Relaxed surfaces of SrCaTaBiO6 (P21)

Miller indices refer to the conventional cell with roughly a = 5.8 Å, b = 6.0 Å, c = 8.3 Å, beta = 90.2°. A slab's termination, or an adsorbate's site, needn't be the most stable one. Unless it was free, the lattice is the bulk crystal's, which may come from another functional.

A (011) slab (6 Bi, 6 Ca, 36 O, 6 Sr and 6 Ta atoms), relaxed in r2SCAN with the first 22 atoms held:
60
Lattice="5.7126 0 0 0.1243 10.2926 0 0 0 29.8149" pbc="T T F"
Bi 4.265 6.964 12.406
Bi 1.448 1.609 12.554
O 0.554 8.225 13.181
Ca 4.457 10.075 13.435
O 4.825 4.711 13.715
O 2.559 3.083 13.9
Sr 1.501 5.316 13.937
O 2.096 0.137 14.021
O 5.159 1.921 14.001
O 3.153 7.745 14.243
Ta 1.464 8.649 14.84
Ta 4.249 3.345 14.952
O 5.637 9.714 15.443
O 0.888 7.029 15.718
Ca 1.256 1.547 15.83
O 3.226 4.753 16.076
O 0.076 3.56 16.157
O 3.493 1.982 16.359
Sr 4.211 7.038 16.362
O 2.487 9.242 16.541
Bi 4.141 0.109 17.261
Bi 1.448 5.046 17.409
Bi 1.429 8.612 7.916
O 0.466 4.929 8.382
O 5.045 1.13 8.809
Ca 4.378 6.228 8.843
Sr 1.59 2.065 9.011
O 2.567 9.975 8.975
O 2.204 7.091 9.075
O 5.392 8.628 9.068
O 3.108 4.386 9.378
Ta 1.441 5.176 9.948
Ta 4.433 10.268 10.043
O 5.618 6.243 10.68
O 0.906 3.554 10.853
O 3.247 1.348 11.022
Ca 1.417 8.302 11.099
O 0.044 0.078 11.295
O 3.65 8.824 11.406
Sr 4.219 3.637 11.459
O 2.452 5.939 11.638
O 0.356 1.58 18.157
Ca 4.383 3.375 18.263
O 4.81 8.238 18.509
O 5.232 5.432 18.706
O 2.575 6.463 18.71
O 2.166 3.574 18.905
O 2.879 0.705 19.089
Sr 1.488 8.675 19.121
Ta 1.405 1.826 19.727
Ta 4.322 6.906 19.848
Ca 1.411 5.273 20.447
O 5.748 3.197 20.548
O 0.637 0.405 20.69
O 0.201 7.107 20.804
O 3.231 8.135 20.793
O 3.591 5.28 21.11
Sr 4.155 10.244 21.121
O 2.845 2.247 21.319
Bi 4.276 3.575 21.993

A (10-1) slab (6 Bi, 6 Ca, 36 O, 6 Sr and 6 Ta atoms), relaxed in r2SCAN:
60
Lattice="5.948 0 0 0 10.089 0 0 0 29.6113" pbc="T T F"
Bi 2.917 7.424 8.09
O 5.391 9.805 8.35
O 3.289 5.458 8.5
Sr 3.459 1.067 8.94
O 1.845 2.947 9.024
O 1.078 7.444 9.075
Ca 5.558 5.535 9.303
O 4.608 3.292 9.487
O 4.188 7.775 9.708
Ta 5.932 9.043 9.927
Ta 2.928 4.046 10.051
O 1.626 9.987 10.232
O 1.34 5.145 10.755
O 4.871 0.207 10.988
Sr 0.336 2.263 10.958
O 4.097 5.372 11.274
Ca 2.651 7.195 11.424
O 2.761 2.836 11.572
O 0.292 7.843 11.747
Bi 2.994 0.487 12.464
Bi 0.003 5.788 12.496
O 5.726 3.273 13.176
O 3.306 8.54 13.203
Sr 3.326 4.021 13.585
O 1.1 0.734 13.723
O 2.019 6.152 13.735
Ca 5.637 8.967 13.74
O 4.292 1.087 14.183
O 4.724 6.509 14.425
Ta 0.048 2.143 14.679
Ta 3.022 7.35 14.932
O 1.75 2.984 15.186
O 1.318 8.405 15.428
Ca 2.663 0.525 15.871
O 4.993 3.34 15.876
O 4.074 8.758 15.888
Sr 0.352 5.472 16.026
O 0.332 0.952 16.409
O 2.752 6.219 16.435
Bi 2.977 3.704 17.115
Bi 0.02 9.006 17.148
O 3.266 1.65 17.864
O 5.735 6.656 18.039
Ca 5.625 2.298 18.187
O 1.123 4.12 18.337
O 1.897 9.285 18.624
Sr 3.31 7.23 18.653
O 4.314 4.348 18.856
O 4.6 9.595 19.38
Ta 5.902 5.447 19.56
Ta 2.958 0.45 19.684
O 1.214 1.718 19.903
O 1.634 6.2 20.124
Ca 2.584 3.957 20.309
O 4.052 2.049 20.536
O 4.819 6.545 20.587
Sr 0.485 8.425 20.672
O 0.315 4.035 21.112
O 2.417 9.777 21.261
Bi 5.891 2.069 21.521

A (010) slab (4 Bi, 4 Ca, 24 O, 4 Sr and 4 Ta atoms), relaxed in r2SCAN with the first 16 atoms held:
40
Lattice="5.7126 0 0 0.1243 8.4 0 0 0 26.9404" pbc="T T F"
Ca 1.38 4.228 11.595
O 4.949 8.033 11.697
Bi 4.265 2.228 11.931
Ta 4.373 6.203 11.917
Sr 1.626 8.398 12.228
O 3.617 4.277 12.278
O 0.2 5.683 13.025
O 0.554 2.809 13.292
O 3.35 6.703 13.648
O 3.153 1.803 13.881
Ca 4.457 4.172 14.569
O 0.888 0.367 14.671
Ta 1.464 2.197 14.891
Bi 1.572 6.172 14.905
Sr 4.211 0.002 15.202
O 2.22 4.123 15.252
O 3.067 1.878 7.878
O 3.685 6.404 8.094
Ca 4.33 4.265 8.625
O 5.656 2.439 8.71
Sr 4.554 0.105 8.819
Bi 1.811 6.309 8.943
Ta 1.737 2.086 9.104
O 1.325 0.155 9.304
O 2.182 4.037 9.352
O 5.285 5.379 10.428
O 2.594 6.457 10.922
O 2.284 1.973 10.996
O 5.519 2.648 16.024
O 5.254 5.742 15.986
O 2.516 1.665 16.436
O 2.806 6.657 16.833
Ca 1.724 4.219 17.716
Ta 4.642 6.194 17.67
O 4.845 8.185 17.734
Bi 4.609 2.297 18.015
Sr 1.51 0.035 18.06
O 3.892 4.518 18.284
O 0.554 6.029 18.567
O 0.804 2.369 18.731
